Relaxed surfaces of Ba3O (P63/mcm)

Miller indices refer to the conventional cell with roughly a = 7.8 Å, c = 6.8 Å. A slab's termination, or an adsorbate's site, needn't be the most stable one. Unless it was free, the lattice is the bulk crystal's, which may come from another functional.

A (10-10) slab (12 Ba and 4 O atoms, net moment 0.8 μB), relaxed in r2SCAN+rVV10 with the first 6 atoms held:
16
Lattice="6.6613 0 0 0 7.682 0 0 0 27.2146" pbc="T T F"
Ba 4.996 2.749 12.662
Ba 1.665 4.933 12.662
Ba 1.665 1.657 14.553
O 0 3.841 14.553
O 3.331 3.841 14.553
Ba 4.996 6.025 14.553
Ba 4.996 1.434 7.085
Ba 1.665 6.248 7.085
O 0 0 8.224
O 3.331 0 8.224
Ba 1.665 1.388 9.568
Ba 4.996 6.294 9.568
Ba 4.996 2.665 16.414
Ba 1.665 5.017 16.414
Ba 1.665 1.742 19.313
Ba 4.996 5.94 19.313

A (10-10) slab (12 Ba and 4 O atoms, net moment 4.9 μB), relaxed in r2SCAN+rVV10 with the first 4 atoms held:
16
Lattice="6.6613 0 0 0 7.682 0 0 0 26.2348" pbc="T T F"
Ba 1.665 1.092 11.682
Ba 4.996 6.59 11.682
Ba 4.996 2.749 14.553
Ba 1.665 4.933 14.553
Ba 1.665 1.113 7.893
Ba 4.996 6.569 7.893
O 0 0 9.602
O 3.331 0 9.602
Ba 4.996 2.198 9.78
Ba 1.665 5.484 9.78
Ba 1.665 1.643 16.454
Ba 4.996 6.039 16.454
O 0 3.841 16.632
O 3.331 3.841 16.632
Ba 4.996 2.728 18.342
Ba 1.665 4.954 18.342

A (11-20) slab (18 Ba and 6 O atoms, net moment 2.9 μB), relaxed in r2SCAN+rVV10 with the first 10 atoms held:
24
Lattice="6.6613 0 0 0 13.3056 0 0 0 27.323" pbc="T T F"
Ba 4.996 4.762 11.741
Ba 4.996 8.544 11.741
Ba 4.996 0 12.307
Ba 1.665 6.653 12.833
Ba 1.665 1.891 13.398
Ba 1.665 11.415 13.398
O 0 0 14.49
O 3.331 0 14.49
Ba 4.996 1.891 15.582
Ba 4.996 11.415 15.582
Ba 4.996 2.163 8.021
Ba 4.996 6.643 8.501
Ba 1.665 13.044 9.366
Ba 1.665 4.598 9.545
Ba 1.665 8.439 9.55
O 0 6.706 10.559
O 3.33 6.706 10.559
Ba 4.996 6.421 15.922
Ba 1.665 13.288 16.644
Ba 1.665 8.554 17.353
O 0.009 6.697 17.809
O 3.322 6.697 17.809
Ba 1.665 4.818 17.947
Ba 4.996 7.086 19.528

A (11-21) slab (24 Ba and 8 O atoms, net moment 4.5 μB), relaxed in r2SCAN+rVV10 with the first 14 atoms held:
32
Lattice="10.1679 0 0 1.4621 10.0622 0 0 0 28.0502" pbc="T T F"
Ba 0.266 0.23 12.287
Ba 7.105 3.646 12.777
Ba 4.63 6.507 12.777
O 4.364 3.776 12.891
Ba 4.098 1.045 13.005
Ba 1.623 3.905 13.005
Ba 8.462 7.321 13.495
O 6.546 5.664 14.555
Ba 4.63 4.006 15.615
Ba 7.532 0.22 16.105
Ba 1.301 7.422 16.105
O 8.728 7.552 16.219
Ba 8.462 4.821 16.333
Ba 5.987 7.681 16.333
Ba 10.386 2.545 9.372
Ba 7.482 6.474 9.396
Ba 4.012 9.912 9.372
O 11.556 9.998 9.758
Ba 7.362 0.075 9.937
Ba 1.133 7.275 9.937
Ba 4.077 3.527 10.224
O 9.021 7.805 10.69
O 2.177 1.884 11.011
Ba 1.234 1.068 16.566
O 10.917 9.445 17.918
Ba 8.967 7.758 18.876
O 1.529 1.323 19.233
Ba 4.152 1.045 19.321
Ba 1.631 3.958 19.321
Ba 9.017 1.378 19.564
Ba 2.66 8.725 19.564
Ba 5.834 5.047 19.992
